Relaxed structures from a DFT study of these cases:
- an O vacancy with added 2 F near the interface of HfO2/SiO2 on Si0.75Ge0.25(001) strained to Si
- an O vacancy near the interface of HfO2/SiO2 on Si0.75Ge0.25(001) strained to Si

They can include metastable forms and reference structures, such as a clean host or a free molecule. Learned potentials proposed many of the starting structures, and made any amorphous part.

A periodic cell (F2Ge22H4Hf33O129Si100, charge +2), relaxed in r2SCAN:
290
Lattice="10.8885 0 0 0 10.8885 0 1.0626 -0.3853 38.1647" pbc="T T T"
O 2.828 2.786 0.125
Si 4.036 3.881 0.196
O 8.3 8.155 0.17
Si 9.467 9.287 0.171
Si 4.061 9.41 0.247
Si 1.576 1.768 0.303
Si 1.988 7.065 0.255
Si 7.492 1.817 0.448
Si 7.197 6.99 0.373
Si 9.136 3.591 0.451
Ge 2.815 0.07 1.538
Si 0.238 8.153 1.486
Si 8.501 0.072 1.623
Si 5.671 2.791 1.595
Si 3.054 5.523 1.631
Ge 5.574 8.197 1.621
Ge 8.294 5.393 1.73
Ge 10.932 2.773 1.764
Si 4.283 1.393 2.909
Si 9.798 6.805 2.928
Ge 7.003 9.633 2.94
Ge 1.541 4.229 2.969
Si 1.501 9.537 2.955
Si 6.898 4.104 3.123
Si 4.314 6.826 3.092
Si 9.743 1.312 3.164
Ge 8.386 8.174 4.339
Si 5.594 0.057 4.371
Si 8.323 2.729 4.43
Ge 2.916 2.751 4.354
Si 0.174 5.516 4.433
Si 2.89 8.216 4.366
Si 0.238 -0.029 4.462
Si 5.628 5.488 4.503
Si 6.954 1.378 5.743
Si 1.542 6.863 5.738
Si 1.566 1.385 5.787
Si 4.239 4.12 5.77
Si 9.71 4.109 5.772
Si 7.02 6.846 5.801
Si 9.719 9.534 5.756
Si 4.262 9.565 5.755
Ge 8.328 0.008 7.146
Si 2.94 0.059 7.161
Ge 5.587 2.727 7.152
Si 11.076 2.745 7.158
Ge 2.876 5.486 7.166
Si 8.382 5.489 7.166
Si 5.638 8.209 7.157
Ge 11.04 8.161 7.171
Si 9.713 1.381 8.512
Ge 6.976 4.133 8.527
Si 4.294 6.833 8.521
Ge 1.537 9.589 8.523
Si 4.264 1.379 8.584
Si 1.512 4.113 8.55
Si 9.689 6.815 8.591
Si 6.977 9.54 8.563
Si 5.658 0.034 9.945
Si 11 0.011 9.927
Si 2.916 2.796 9.912
Si 5.599 5.475 9.945
Ge 2.932 8.194 9.938
Ge 8.335 2.708 9.955
Si 11.059 5.464 9.95
Si 8.332 8.194 9.959
Si 1.52 1.399 11.139
Si 9.668 4.128 11.283
Si 1.529 6.838 11.297
Si 6.947 6.83 11.281
Si 4.326 9.563 11.283
Si 6.985 1.344 11.389
Si 4.279 4.12 11.354
Si 9.659 9.555 11.369
Ge 2.903 0.095 12.549
Ge 11.026 2.671 12.571
Ge 8.27 5.46 12.718
Si 2.927 5.556 12.676
Si 11.07 8.18 12.691
Si 8.293 -0.017 12.828
Si 5.635 2.724 12.753
Ge 5.617 8.166 12.75
Ge 1.528 4.12 13.867
Si 1.588 9.6 13.925
Si 9.704 6.82 14.05
Si 4.265 1.337 14.066
Si 9.76 1.322 14.076
Si 6.945 4.063 14.178
Si 4.153 6.913 14.184
Ge 6.925 9.496 14.324
Si 2.651 2.578 15.214
Si 10.888 5.222 15.259
Si 0.542 0.224 15.385
Si 8.698 2.947 15.358
Si 5.699 5.671 15.441
Si 3.208 8.777 15.402
F 9.657 9.524 15.388
Si 5.005 10.434 15.425
O 1.548 1.478 15.639
Si 8.632 8.27 15.566
O 9.791 4.103 15.789
F 6.93 6.692 15.776
H 0.774 5.845 16.347
O 3.08 3.337 16.57
O 8.187 2.157 16.681
H 5.292 -0.026 16.821
O 5.074 5.421 16.905
O 2.462 8.64 16.871
O 0.493 10.467 16.882
O 8.777 7.935 17.154
Si 1.31 9.387 17.782
O 6.506 3.578 17.971
Si 2.603 3.327 18.131
Si 7.866 2.714 18.183
O 1.086 3.939 18.234
O 10.076 5.885 18.169
Si 5.318 4.625 18.305
O 11.151 8.281 18.316
Si 9.758 7.459 18.384
O 9.246 3.452 18.643
O 2.681 1.813 18.664
O 3.849 4.136 18.812
Si 10.528 4.464 18.838
O 2.031 10.162 18.996
O 7.402 1.532 19.148
O 5.952 5.552 19.457
Si 2.115 0.731 19.727
O 8.991 7.706 19.803
O 0.615 1.265 20.065
O 6.684 10.072 20.138
Si 7.544 0.548 20.422
O 10.753 4.712 20.398
O 9.151 0.286 20.536
Si 6.402 5.186 20.982
O 3.007 0.621 21.052
Si 10.405 1.033 21.208
O 7.847 4.523 21.219
Si 9.205 7.986 21.398
Hf 6.011 8.812 21.487
O 5.298 4.153 21.604
O 6.404 6.666 21.662
O 10.387 8.949 21.709
O 7.115 1.194 21.825
O 3.272 5.758 21.816
Hf 9.722 4.457 22.011
O 4.159 8.232 22.026
O 10.04 2.415 22.05
O 9.332 6.577 22.246
O 7.874 8.578 22.224
O 2.863 3.146 22.341
O 1.562 7.695 22.295
Si 3.902 4.368 22.362
O 11.028 0.269 22.494
Si 3.026 7.186 22.52
O 5.397 10.288 22.742
Hf 3.173 1.043 22.98
O 11.301 4.816 23.305
Hf 0.702 9.227 23.271
O 2.588 9.956 23.439
Hf 7.59 6.647 23.503
Hf 6.592 0.849 23.714
O 4.925 1.973 23.758
O 1.589 1.811 23.888
O 3.847 4.61 24.015
O 6.479 5.016 23.974
Hf 10.439 1.533 24.118
O 8.868 4.862 24.105
O 8.415 1.989 24.167
O 3.355 7.213 24.197
O 5.887 7.625 24.19
Hf 1.853 3.827 24.333
Hf 4.44 9.197 24.285
O 11.471 7.823 24.806
Hf 10.438 6.03 24.894
O 8.742 7.453 24.95
O 10.639 10.595 24.888
Hf 5.046 5.93 25.14
O 6.222 10.146 25.057
O 3.72 0.343 25.206
Hf 7.509 3.609 25.171
O 11.002 3.075 25.413
O 1.386 5.478 25.627
O 6.593 1.668 25.719
Hf 4.554 2.206 25.894
O 2.722 3.006 26.055
O 5.595 4.016 26.085
Hf 2.159 7.317 26.161
O 3.718 8.774 26.184
O 6.706 6.27 26.477
O 3.765 6.027 26.663
O 8.604 9.763 26.682
O 9.793 5.986 26.767
Hf 6.821 -0.255 26.922
Hf 8.3 7.583 26.943
Hf 10.522 10.417 26.939
O 1.454 0.773 27.003
O 1.279 9.115 27.02
O 7.999 3.753 27.066
Hf 3.019 10.474 27.054
O 9.923 1.45 27.183
Hf 0.935 2.712 27.304
O 4.691 0.88 27.512
O 6.5 8.801 27.715
Hf 6.508 4.91 28.043
O 1.938 6.894 28.224
O 9.974 7.935 28.179
O 7.267 1.12 28.357
O 10.39 3.904 28.362
Hf 8.874 2.487 28.528
O 2.239 3.781 28.473
O 4.902 3.649 28.594
Hf 3.373 5.465 28.637
O 8.022 6.162 28.705
Hf 9.954 5.846 28.9
O 5.22 6.373 29.004
O 2.767 9.71 29.012
O 10.617 10.327 29.027
Hf 0.833 8.506 29.123
Hf 5.595 1.869 29.351
O 0.919 1.857 29.506
Hf 5.764 8.312 29.538
O 7.291 3.458 29.557
O 5.401 10.462 29.809
O 3.728 1.494 30.059
Hf 2.353 2.956 30.347
O 11.063 6.933 30.275
O 9.269 1.872 30.433
O 2.901 5.107 30.532
O 7.38 8.191 30.522
Hf 10.892 0.482 30.732
Hf 3.598 10.347 30.663
O 9.525 4.656 30.893
O 4.395 8.452 31.044
O 0.924 9.355 31.037
O 5.849 2.487 31.394
Hf 7.922 3.23 31.536
O 1.942 0.849 31.76
O 1.05 3.683 31.803
Si 10.57 4.497 32.103
Si 7.701 8.399 32.088
O 3.494 3.373 32.224
O 7.068 4.916 32.226
Hf 11.152 7.858 32.268
O 9.875 0.079 32.431
O 2.38 7.206 32.416
O 9.161 7.842 32.375
O 7.446 9.948 32.461
Hf 2.503 5.178 32.589
Si 4.824 2.593 32.657
O 7.804 1.705 32.803
O 11.222 5.806 32.778
O 6.489 7.583 32.907
O 3.215 9.832 32.86
Si 8.401 0.237 33.062
Si 2.746 0.467 33.139
O 4.255 1.121 33.07
O 4.712 5.933 33.09
Hf 4.048 7.944 33.093
O 9.754 3.577 33.211
Si 6.36 5.931 33.225
O 5.429 3.321 33.995
O 11.204 8.707 34.081
O 1.919 0.772 34.464
O 2.417 5.171 34.569
O 8.255 0.048 34.695
O 7.17 5.83 34.65
Si 9.966 3.426 34.856
O 3.411 7.594 34.975
O 11.491 2.882 35.224
O 8.786 2.497 35.433
O 9.626 4.9 35.425
O 9.254 7.46 35.411
O 3.476 2.539 35.509
Si 5.101 2.792 35.505
Si 10.757 8.122 35.495
Si 1.941 1.962 35.561
Si 8.479 6.049 35.584
Si 2.429 6.432 35.567
Si 7.792 1.231 35.681
O 6.181 1.566 35.672
O 11.819 6.974 35.91
O 5.429 3.788 36.775
O 10.796 9.208 36.757
O 1.835 1.278 37.043
O 2.843 5.849 37.052
O 7.863 5.978 37.103
O 8.099 0.756 37.202
H 5.774 9.602 37.211
H 10.732 3.678 37.328
O 4.009 7.922 37.974

A periodic cell (F2Ge22H4Hf33O129Si100, charge +2), relaxed in r2SCAN:
290
Lattice="10.8885 0 0 0 10.8885 0 1.0626 -0.3853 38.1647" pbc="T T T"
O 2.857 2.78 0.118
Si 4.061 3.881 0.19
O 8.333 8.147 0.166
Si 9.492 9.287 0.167
Si 4.096 9.404 0.238
Si 1.603 1.766 0.301
Si 2.016 7.065 0.253
Si 7.519 1.815 0.444
Si 9.168 3.587 0.444
Si 7.225 6.988 0.373
Ge 2.85 0.067 1.527
Si 0.27 8.157 1.479
Si 8.532 0.072 1.619
Si 5.702 2.794 1.589
Si 3.083 5.522 1.626
Ge 5.608 8.2 1.619
Ge 8.331 5.392 1.723
Ge 0.075 2.774 1.762
Si 4.319 1.39 2.9
Si 9.836 6.803 2.921
Si 1.539 9.535 2.945
Ge 7.04 9.632 2.938
Ge 1.576 4.226 2.966
Si 6.936 4.103 3.114
Si 4.35 6.824 3.084
Si 9.778 1.309 3.159
Ge 2.955 2.747 4.348
Ge 8.427 8.172 4.335
Si 5.633 0.058 4.366
Si 8.362 2.729 4.422
Si 0.213 5.517 4.428
Si 2.93 8.216 4.357
Si 0.279 -0.031 4.45
Si 5.668 5.488 4.491
Si 6.996 1.38 5.736
Si 1.589 6.862 5.73
Si 9.766 9.533 5.748
Si 4.304 9.562 5.747
Si 1.607 1.378 5.778
Si 4.285 4.119 5.758
Si 9.751 4.107 5.764
Si 7.059 6.841 5.792
Ge 8.378 0.012 7.132
Si 0.234 2.743 7.147
Ge 5.631 2.731 7.145
Si 5.681 8.205 7.148
Si 2.984 0.056 7.154
Ge 2.93 5.488 7.155
Si 8.42 5.485 7.157
Ge 0.202 8.161 7.164
Si 9.76 1.383 8.506
Si 1.571 4.106 8.529
Ge 7.019 4.133 8.527
Si 4.348 6.827 8.521
Si 7.028 9.541 8.539
Ge 1.594 9.579 8.524
Si 4.306 1.383 8.571
Si 9.735 6.811 8.571
Si 5.708 0.035 9.914
Si 11.058 0.013 9.913
Si 2.972 2.805 9.909
Si 11.111 5.452 9.914
Ge 2.989 8.181 9.947
Si 8.382 8.197 9.933
Ge 8.379 2.708 9.954
Si 5.65 5.474 9.957
Si 1.575 1.401 11.128
Si 9.735 4.128 11.263
Si 1.571 6.803 11.278
Si 7.017 6.841 11.274
Si 4.404 9.564 11.267
Si 9.714 9.552 11.343
Si 7.011 1.342 11.374
Si 4.332 4.118 11.37
Ge 2.986 0.107 12.517
Ge 11.069 2.66 12.563
Si 2.959 5.549 12.687
Ge 8.396 5.511 12.694
Si 11.133 8.18 12.655
Si 8.345 -0.016 12.789
Si 5.709 2.73 12.773
Ge 5.721 8.203 12.751
Ge 1.572 4.067 13.889
Si 1.667 9.583 13.85
Si 4.298 1.333 14.08
Si 9.766 1.316 14.059
Si 7.088 4.126 14.125
Si 9.817 6.861 14.08
Si 4.22 6.973 14.135
Ge 7.048 9.546 14.351
F 4.359 4.129 14.946
Si 0.524 0.128 15.284
Si 2.62 2.476 15.276
Si 10.963 5.21 15.275
Si 5.401 5.333 15.3
Si 8.746 2.97 15.363
Si 3.262 8.792 15.376
Si 5.071 10.438 15.422
Si 8.38 7.929 15.632
O 1.543 1.322 15.689
O 9.859 4.098 15.812
F 7.229 6.806 15.853
H 0.852 5.824 16.368
O 8.167 2.206 16.671
O 2.94 3.191 16.674
O 11.168 10.185 16.669
H 5.337 -0.023 16.823
O 2.471 8.647 16.823
O 5.229 5.545 16.895
O 8.95 8.134 17.136
Si 1.279 9.375 17.697
O 6.418 3.549 17.99
O 10.029 5.939 18.139
Si 7.814 2.737 18.177
Si 2.549 3.404 18.219
O 1.023 3.994 18.282
Si 5.316 4.702 18.282
Si 9.805 7.522 18.406
O 11.242 8.269 18.422
O 9.169 3.519 18.644
O 3.799 4.32 18.741
Si 10.456 4.523 18.843
O 1.983 10.341 18.771
O 2.7 1.986 18.941
O 7.405 1.523 19.128
O 5.977 5.577 19.457
Si 2.045 0.761 19.748
O 8.987 7.75 19.797
O 11.408 1.23 20.055
O 6.616 10.082 20.135
Si 7.482 0.554 20.42
O 10.668 4.786 20.401
O 9.077 0.26 20.592
Si 6.37 5.189 20.989
O 2.873 0.491 21.092
Si 10.34 1.02 21.229
O 7.804 4.516 21.255
Si 9.171 7.999 21.404
Hf 5.964 8.81 21.485
O 5.249 4.157 21.579
O 6.365 6.666 21.676
O 10.356 8.952 21.73
O 7.029 1.22 21.808
O 3.215 5.743 21.825
Hf 9.681 4.458 22.026
O 4.12 8.217 22.033
O 10.003 2.419 22.052
O 9.287 6.585 22.245
O 7.831 8.588 22.216
O 2.835 3.117 22.326
O 1.522 7.689 22.313
Si 3.86 4.352 22.353
O 10.98 0.27 22.515
Si 2.985 7.174 22.531
O 5.35 10.282 22.744
Hf 3.129 1.016 22.991
O 11.271 4.812 23.311
Hf 0.665 9.223 23.292
Hf 7.556 6.644 23.506
O 2.551 9.934 23.479
Hf 6.552 0.847 23.705
O 4.885 1.963 23.76
O 1.557 1.802 23.898
O 3.815 4.591 24.009
O 6.447 5.007 23.971
Hf 10.404 1.527 24.134
O 8.837 4.862 24.111
O 8.381 1.981 24.16
O 3.324 7.197 24.206
O 5.854 7.616 24.202
Hf 1.821 3.819 24.337
Hf 4.412 9.183 24.296
O 11.44 7.817 24.824
Hf 10.41 6.024 24.902
O 10.611 10.59 24.903
O 8.714 7.451 24.952
Hf 5.014 5.915 25.139
O 6.196 10.141 25.053
O 3.692 0.337 25.212
Hf 7.477 3.602 25.17
O 10.973 3.073 25.42
O 1.36 5.47 25.633
O 6.562 1.663 25.715
Hf 4.524 2.198 25.893
O 2.693 3.001 26.059
O 5.566 4.008 26.085
Hf 2.134 7.308 26.168
O 3.695 8.765 26.195
O 6.682 6.259 26.475
O 3.74 6.015 26.667
O 8.578 9.759 26.686
O 9.765 5.98 26.773
Hf 6.793 -0.259 26.919
Hf 8.274 7.579 26.944
O 1.43 0.767 27.011
O 1.256 9.109 27.027
Hf 10.495 10.408 26.951
O 7.974 3.745 27.064
Hf 2.993 10.466 27.061
O 9.901 1.443 27.185
Hf 0.914 2.707 27.312
O 4.668 0.873 27.513
O 6.475 8.794 27.713
Hf 6.487 4.905 28.045
O 1.918 6.889 28.23
O 9.953 7.933 28.179
O 7.246 1.115 28.353
O 10.366 3.899 28.365
Hf 8.852 2.482 28.528
O 2.219 3.777 28.479
O 4.883 3.644 28.599
Hf 3.354 5.46 28.643
O 7.998 6.159 28.708
Hf 9.93 5.842 28.903
O 5.201 6.369 29.006
O 2.747 9.704 29.018
O 10.596 10.322 29.036
Hf 0.813 8.5 29.128
Hf 5.577 1.864 29.351
O 0.904 1.853 29.511
Hf 5.751 8.306 29.541
O 7.274 3.455 29.558
O 5.385 10.455 29.809
O 3.713 1.487 30.062
O 11.043 6.927 30.277
O 9.251 1.866 30.432
Hf 2.34 2.95 30.351
O 2.89 5.099 30.538
O 7.369 8.19 30.524
Hf 10.878 0.478 30.737
Hf 3.584 10.34 30.666
O 9.513 4.65 30.898
O 4.382 8.445 31.045
O 0.91 9.349 31.041
O 5.837 2.481 31.393
Hf 7.908 3.225 31.537
O 1.931 0.843 31.765
O 1.039 3.676 31.807
Si 10.559 4.49 32.105
Si 7.691 8.398 32.09
O 3.484 3.366 32.23
O 7.06 4.912 32.229
Hf 11.142 7.85 32.271
O 9.864 0.079 32.437
O 2.372 7.198 32.417
O 9.15 7.841 32.379
O 7.435 9.946 32.463
Hf 2.492 5.17 32.595
Si 4.815 2.585 32.659
O 7.791 1.703 32.808
O 11.211 5.798 32.781
O 6.48 7.581 32.909
O 3.206 9.825 32.86
Si 8.389 0.235 33.066
Si 2.738 0.461 33.142
O 4.248 1.113 33.07
O 4.706 5.927 33.098
Hf 4.04 7.937 33.093
O 9.747 3.569 33.215
Si 6.355 5.928 33.23
O 5.43 3.312 33.993
O 11.205 8.701 34.08
O 1.918 0.767 34.47
O 2.41 5.168 34.574
O 8.248 0.043 34.698
O 7.172 5.83 34.653
Si 9.966 3.421 34.859
O 3.405 7.593 34.976
O 11.492 2.877 35.225
O 8.787 2.493 35.438
O 9.628 4.896 35.425
O 9.256 7.459 35.412
O 3.479 2.539 35.508
Si 5.104 2.79 35.505
Si 10.76 8.12 35.496
Si 1.945 1.96 35.564
Si 8.482 6.047 35.585
Si 2.427 6.429 35.57
Si 7.794 1.226 35.687
O 6.182 1.563 35.68
O 11.818 6.969 35.916
O 5.44 3.793 36.767
O 10.808 9.212 36.752
O 1.849 1.277 37.047
O 2.851 5.849 37.052
O 7.873 5.978 37.106
O 8.109 0.75 37.205
H 5.809 9.592 37.2
H 10.766 3.674 37.322
O 4.048 7.911 37.967

A periodic cell (F2Ge22H4Hf33O129Si100, charge +2), relaxed in r2SCAN:
290
Lattice="10.8885 0 0 0 10.8885 0 1.0626 -0.3853 38.1647" pbc="T T T"
O 2.827 2.786 0.112
Si 4.037 3.88 0.193
O 8.3 8.154 0.158
Si 9.466 9.288 0.17
Si 4.06 9.406 0.234
Si 1.577 1.766 0.301
Si 1.988 7.065 0.258
Si 7.494 1.817 0.447
Si 9.136 3.589 0.445
Si 7.197 6.99 0.371
Ge 2.817 0.068 1.52
Si 0.239 8.153 1.475
Si 8.504 0.073 1.616
Si 5.672 2.792 1.582
Si 3.059 5.522 1.624
Ge 5.573 8.199 1.607
Ge 8.297 5.395 1.718
Ge 10.934 2.772 1.754
Si 4.285 1.391 2.893
Si 9.802 6.805 2.917
Si 1.506 9.536 2.94
Ge 7.003 9.632 2.928
Ge 1.542 4.229 2.959
Si 6.902 4.104 3.109
Si 4.32 6.826 3.082
Si 9.747 1.31 3.155
Si 5.595 0.057 4.348
Ge 2.919 2.749 4.331
Si 2.893 8.216 4.348
Ge 8.391 8.176 4.316
Si 0.243 -0.032 4.444
Si 8.325 2.729 4.411
Si 0.179 5.517 4.413
Si 5.636 5.489 4.487
Si 6.953 1.38 5.723
Si 4.24 4.121 5.747
Si 1.545 6.863 5.72
Si 9.72 9.536 5.739
Si 4.267 9.565 5.734
Si 1.57 1.383 5.765
Si 9.715 4.11 5.752
Si 7.033 6.846 5.779
Ge 8.333 0.018 7.116
Si 2.943 0.057 7.136
Ge 5.586 2.728 7.124
Si 11.081 2.744 7.128
Ge 2.882 5.486 7.136
Si 8.388 5.486 7.144
Si 5.653 8.212 7.119
Ge 11.039 8.155 7.142
Si 9.71 1.397 8.491
Si 1.52 4.107 8.518
Ge 6.972 4.135 8.502
Si 4.317 6.829 8.477
Si 6.986 9.547 8.529
Ge 1.532 9.588 8.492
Si 4.261 1.384 8.558
Si 9.697 6.807 8.57
Si 5.667 0.042 9.906
Si 11.003 0.018 9.88
Ge 8.332 2.723 9.933
Si 2.918 2.799 9.889
Si 11.071 5.448 9.917
Si 5.602 5.472 9.911
Ge 2.965 8.193 9.866
Si 8.33 8.194 9.917
Si 1.503 1.413 11.11
Si 1.6 6.801 11.22
Si 6.931 6.85 11.247
Si 4.312 9.588 11.227
Si 4.283 4.123 11.334
Si 9.666 4.145 11.277
Si 9.654 9.564 11.314
Si 6.968 1.363 11.363
Ge 2.912 0.12 12.492
Ge 10.995 2.651 12.546
Si 11.168 8.205 12.527
Si 5.633 2.747 12.746
Si 2.938 5.531 12.681
Ge 8.263 5.51 12.694
Ge 5.58 8.176 12.694
Si 8.279 -0.018 12.783
Ge 1.517 4.072 13.856
Si 9.909 6.789 13.873
Si 1.618 9.593 13.857
Si 4.221 1.371 14.043
Si 9.712 1.306 14.074
Si 6.96 4.093 14.163
Si 4.174 6.908 14.176
Ge 6.837 9.567 14.238
F 9.399 8.064 14.965
Si 2.583 2.518 15.244
Si 10.902 5.203 15.246
Si 0.51 0.165 15.3
Si 8.68 2.961 15.347
Si 5.796 5.749 15.416
Si 3.205 8.765 15.364
Si 4.948 10.469 15.381
F 7.027 6.777 15.644
O 1.519 1.375 15.736
O 9.77 4.126 15.777
Si 8.575 9.215 16.23
H 0.746 5.867 16.34
O 3.025 3.336 16.562
O 8.162 2.192 16.68
O 11.168 10.206 16.7
H 5.286 -0.005 16.773
O 2.426 8.616 16.825
O 5.205 5.496 16.897
O 8.769 8.133 17.41
Si 1.27 9.359 17.721
O 6.471 3.556 18.037
Si 2.59 3.414 18.133
Si 7.854 2.72 18.194
O 1.064 4.007 18.235
O 10.037 5.929 18.189
Si 5.345 4.686 18.299
O 11.198 8.276 18.437
Si 9.786 7.487 18.533
O 9.228 3.481 18.641
O 2.699 1.933 18.736
O 3.835 4.271 18.75
O 1.98 10.306 18.803
Si 10.5 4.499 18.851
O 7.45 1.496 19.137
O 5.983 5.588 19.471
Si 2.09 0.786 19.694
O 9.022 7.667 19.946
O 0.586 1.296 20.046
O 6.716 10.044 20.154
Si 7.558 0.532 20.433
O 10.723 4.741 20.411
O 9.163 0.267 20.581
O 2.962 0.572 21.02
Si 6.41 5.194 20.996
Si 10.418 1.039 21.225
O 7.853 4.528 21.24
Si 9.205 7.985 21.527
Hf 6.016 8.795 21.509
O 5.29 4.163 21.59
O 6.422 6.661 21.698
O 7.102 1.194 21.819
O 3.246 5.747 21.825
O 10.362 8.979 21.808
Hf 9.719 4.453 22.041
O 4.164 8.208 22.017
O 10.041 2.416 22.066
O 2.868 3.125 22.309
O 1.56 7.708 22.303
O 7.858 8.572 22.311
Si 3.891 4.357 22.352
O 9.353 6.576 22.359
O 11.091 0.292 22.494
Si 3.02 7.181 22.529
O 5.396 10.272 22.749
Hf 3.167 1.032 22.95
O 11.302 4.801 23.321
Hf 0.724 9.239 23.316
O 2.615 9.952 23.444
Hf 7.572 6.628 23.563
Hf 6.593 0.834 23.715
O 4.914 1.944 23.751
O 1.615 1.808 23.907
O 3.842 4.586 24.009
O 6.467 4.986 23.988
Hf 10.452 1.531 24.132
O 8.863 4.837 24.142
O 8.422 1.963 24.177
O 3.348 7.203 24.204
O 5.871 7.604 24.226
Hf 4.442 9.191 24.314
Hf 1.856 3.821 24.353
O 11.475 7.82 24.827
Hf 10.432 6.028 24.905
O 10.653 10.591 24.896
O 8.74 7.448 24.985
O 6.229 10.132 25.061
O 3.725 0.32 25.23
Hf 7.503 3.585 25.189
Hf 5.031 5.901 25.156
O 11.008 3.058 25.426
O 1.382 5.469 25.637
O 6.586 1.653 25.717
Hf 4.543 2.183 25.893
O 2.723 3.003 26.074
O 5.585 3.993 26.101
Hf 2.157 7.304 26.183
O 3.716 8.759 26.205
O 6.706 6.248 26.481
O 3.757 6.008 26.676
O 8.607 9.757 26.694
O 9.801 5.978 26.783
Hf 6.824 -0.264 26.93
O 1.457 0.762 27.015
Hf 8.298 7.573 26.97
O 1.278 9.105 27.037
Hf 10.523 10.409 26.956
O 7.996 3.738 27.078
Hf 3.019 10.462 27.078
O 9.924 1.44 27.193
Hf 0.938 2.7 27.326
O 4.69 0.879 27.524
O 6.5 8.792 27.721
Hf 6.508 4.899 28.057
O 1.941 6.886 28.24
O 9.97 7.927 28.198
O 7.266 1.112 28.361
O 10.389 3.892 28.371
Hf 8.876 2.475 28.542
O 2.237 3.773 28.489
O 4.899 3.652 28.62
Hf 3.377 5.453 28.658
O 8.022 6.151 28.715
Hf 9.955 5.833 28.915
O 5.222 6.369 29.011
O 2.765 9.701 29.032
O 10.616 10.319 29.036
Hf 0.832 8.494 29.14
Hf 5.593 1.864 29.36
O 0.918 1.846 29.512
Hf 5.762 8.307 29.549
O 7.292 3.447 29.566
O 5.403 10.456 29.816
O 3.727 1.486 30.066
O 11.066 6.917 30.285
O 9.269 1.863 30.443
Hf 2.351 2.945 30.361
O 2.9 5.096 30.547
O 7.38 8.182 30.526
Hf 10.892 0.471 30.746
Hf 3.604 10.342 30.678
O 9.524 4.649 30.895
O 0.912 9.345 31.049
O 4.396 8.445 31.053
O 5.846 2.48 31.399
Hf 7.919 3.221 31.548
O 1.94 0.84 31.765
O 1.044 3.671 31.811
Si 10.566 4.487 32.108
Si 7.699 8.387 32.094
O 3.488 3.359 32.234
O 7.062 4.909 32.225
Hf 11.149 7.845 32.282
O 9.871 0.072 32.441
O 2.378 7.195 32.422
O 9.157 7.827 32.38
O 7.445 9.936 32.465
Hf 2.499 5.167 32.604
Si 4.822 2.581 32.663
O 7.796 1.693 32.805
O 11.218 5.793 32.788
O 6.484 7.573 32.909
O 3.209 9.82 32.865
Si 8.395 0.226 33.07
Si 2.742 0.457 33.146
O 4.254 1.105 33.066
O 4.707 5.922 33.097
Hf 4.044 7.933 33.105
O 9.741 3.567 33.209
Si 6.356 5.92 33.23
O 5.43 3.31 33.997
O 11.201 8.702 34.085
O 1.914 0.764 34.466
O 2.412 5.163 34.579
O 8.246 0.038 34.7
O 7.168 5.821 34.651
Si 9.959 3.418 34.858
O 3.404 7.585 34.98
O 11.486 2.874 35.215
O 8.777 2.49 35.429
O 9.623 4.894 35.42
O 9.25 7.454 35.406
O 3.471 2.534 35.5
Si 5.097 2.787 35.508
Si 10.752 8.119 35.5
Si 1.937 1.958 35.563
Si 8.476 6.044 35.586
Si 2.422 6.424 35.577
Si 7.786 1.223 35.687
O 6.174 1.558 35.675
O 11.811 6.967 35.91
O 5.427 3.789 36.769
O 10.794 9.209 36.753
O 1.831 1.276 37.041
O 2.836 5.841 37.058
O 7.86 5.974 37.101
O 8.099 0.749 37.203
H 5.771 9.595 37.195
H 10.732 3.668 37.318
O 4.008 7.918 37.96
